Relaxed structures: Fm-3m KBr(110) on I-42d CuGaSe2(110)

3 cells of KBr(110) on 2 of CuGaSe2(110), with [1-1-2] along [1-10]; the film is strained by −1.3% and −2.6% in the plane and +1.7% along its normal. The learned potential PET-MAD placed the film on the substrate, for up to three pairs of terminations. DFT then relaxed up to 6 Å on each side of the interface, with the rest of the substrate held and the rest of the film rigid, and the same atoms of each slab alone.

The interface (24 Br, 24 Cu, 24 Ga, 24 K and 48 Se atoms), relaxed in r2SCAN+rVV10:
144
Lattice="4.6083 6.4309 0 -8.9742 6.4309 0 0 0 56" pbc="T T F"
Se -3.401 2.473 7.279
Se -5.584 8.904 7.279
Se -7.938 5.701 7.621
Se -1.146 5.7 7.621
Cu -1.494 3.41 8.225
Ga -5.898 6.819 8.2
Ga 0.893 6.819 8.2
Cu -3.676 9.841 8.225
Cu -6.474 9.459 9.421
Cu 0.317 9.459 9.421
Se 0.098 2.423 9.634
Se -4.485 5.522 9.63
Se 2.306 5.522 9.63
Ga -2.25 6.434 9.619
Ga 4.541 6.435 9.619
Se -2.085 8.853 9.634
Ga -1.067 3.226 11.589
Se -7.863 5.647 11.609
Se -1.071 5.647 11.609
Cu -5.586 6.423 11.575
Cu 1.205 6.423 11.575
Se -5.537 8.832 11.565
Se 1.254 8.832 11.565
Ga -3.25 9.657 11.589
Cu 0 0 13.568
Se 0.021 2.399 13.583
Ga -4.487 3.215 13.568
Ga 2.304 3.215 13.568
Se -4.448 5.639 13.553
Se 2.343 5.639 13.553
Cu -2.183 6.431 13.568
Se -2.161 8.83 13.583
Cu -1.091 3.215 15.546
Se -1.07 5.615 15.53
Ga -5.579 6.431 15.546
Ga 1.213 6.431 15.546
Cu -3.274 9.646 15.546
Se -3.253 12.045 15.53
Se -3.356 2.424 15.561
Se -5.539 8.855 15.561
Ga 0 0 17.524
Se 0.039 2.424 17.508
Cu -4.487 3.215 17.524
Cu 2.304 3.215 17.524
Se -4.466 5.615 17.539
Se 2.326 5.615 17.539
Ga -2.183 6.431 17.524
Se -2.144 8.855 17.508
Ga -1.091 3.215 19.502
Se -7.843 5.639 19.517
Se -1.052 5.639 19.517
Cu -5.579 6.431 19.502
Cu 1.213 6.431 19.502
Se -5.557 8.83 19.486
Se 1.234 8.83 19.486
Ga -3.274 9.646 19.502
Cu 0 0 21.479
Se 0.021 2.399 21.495
Ga -4.487 3.215 21.479
Ga 2.304 3.215 21.479
Se -4.448 5.639 21.464
Se 2.343 5.639 21.464
Cu -2.183 6.431 21.479
Se -2.161 8.83 21.495
Se -1.07 5.615 23.442
Se -3.253 12.045 23.442
Se -3.356 2.424 23.473
Cu -1.091 3.215 23.457
Ga -5.579 6.431 23.457
Ga 1.213 6.431 23.457
Se -5.539 8.855 23.473
Cu -3.274 9.646 23.457
Ga 0.009 0.013 25.423
Se 0.031 2.437 25.421
Se 2.341 5.606 25.448
Ga -2.17 6.441 25.421
Se -2.156 8.861 25.403
Cu 0.103 9.649 25.433
Se -4.446 5.614 25.454
Cu -6.666 9.632 25.464
Ga -1.143 3.217 27.403
Se -7.738 5.64 27.375
Se -1.013 5.649 27.405
Cu 1.296 6.433 27.442
Se -5.564 8.797 27.44
Se 1.191 8.826 27.411
Ga -3.275 9.634 27.413
Cu -5.404 6.403 27.509
Cu -2.678 6.587 28.765
Cu 4.242 6.627 28.75
Ga -4.576 3.297 29.334
Ga 2.138 3.33 29.264
Se -0.105 2.447 29.434
Se -2.233 8.841 29.428
Se 2.27 5.665 29.471
Se -4.62 5.643 29.627
Br -3.453 2.574 31.532
K -7.378 5.727 31.518
Br -6.352 8.963 31.676
K -2.873 6.279 32.23
K 1.707 5.858 32.427
Br -2.671 9.337 32.83
K -0.496 2.704 34.559
Br -0.534 5.87 34.614
Br -5.02 5.98 34.635
Br 4.029 6.02 34.561
K -4.999 9.173 34.702
K -0.338 9.216 34.655
Br -2.781 2.738 36.975
Br 1.746 2.738 36.975
K -7.268 5.953 36.975
K -2.741 5.953 36.975
K 1.787 5.953 36.975
Br -2.701 9.169 36.975
K -0.518 2.738 39.328
Br -5.005 5.953 39.328
Br -0.477 5.953 39.328
Br 4.05 5.953 39.328
K -4.964 9.169 39.328
K -0.437 9.169 39.328
Br -2.781 2.738 41.681
Br 1.746 2.738 41.681
K -7.268 5.953 41.681
K -2.741 5.953 41.681
K 1.787 5.953 41.681
Br -2.701 9.169 41.681
K -0.518 2.738 44.033
Br -5.005 5.953 44.033
Br -0.477 5.953 44.033
Br 4.05 5.953 44.033
K -4.964 9.169 44.033
K -0.437 9.169 44.033
Br -2.779 2.745 46.389
Br 1.748 2.745 46.389
K -7.27 5.959 46.426
K -2.742 5.959 46.426
K 1.785 5.959 46.426
Br -2.698 9.175 46.389
K -0.518 2.739 48.656
Br -5.007 5.957 48.714
Br -0.48 5.957 48.714
Br 4.048 5.957 48.714
K -4.964 9.17 48.656
K -0.437 9.17 48.656

The strained slab of Fm-3m KBr(110) alone (24 Br and 24 K atoms), relaxed in r2SCAN+rVV10:
48
Lattice="4.6083 6.4309 0 -8.9742 6.4309 0 0 0 30.24" pbc="T T F"
Br -2.774 2.736 6.916
Br 1.75 2.74 6.915
Br -2.687 9.171 6.905
K -7.266 5.955 6.973
K -2.745 5.952 6.975
K 1.784 5.953 6.973
K -0.515 2.739 9.204
Br -5.007 5.958 9.243
Br -0.478 5.957 9.243
Br 4.052 5.954 9.241
K -4.957 9.17 9.198
K -0.436 9.17 9.203
Br -2.781 2.744 11.596
Br 1.747 2.744 11.596
K -7.268 5.959 11.596
K -2.74 5.959 11.596
K 1.787 5.959 11.596
Br -2.7 9.175 11.596
K -0.517 2.744 13.948
Br -5.004 5.959 13.948
Br -0.477 5.959 13.948
Br 4.051 5.959 13.948
K -4.964 9.175 13.948
K -0.436 9.175 13.948
Br -2.781 2.744 16.301
Br 1.747 2.744 16.301
K -7.268 5.959 16.301
K -2.74 5.959 16.301
K 1.787 5.959 16.301
Br -2.7 9.175 16.301
K -0.517 2.744 18.654
Br -5.004 5.959 18.654
Br -0.477 5.959 18.654
Br 4.051 5.959 18.654
K -4.964 9.175 18.654
K -0.436 9.175 18.654
Br -2.779 2.75 21.01
Br 1.749 2.75 21.01
K -7.269 5.965 21.047
K -2.742 5.965 21.047
K 1.786 5.965 21.047
Br -2.698 9.181 21.01
K -0.517 2.745 23.277
Br -5.007 5.963 23.335
Br -0.479 5.963 23.335
Br 4.048 5.963 23.335
K -4.964 9.175 23.277
K -0.436 9.175 23.277
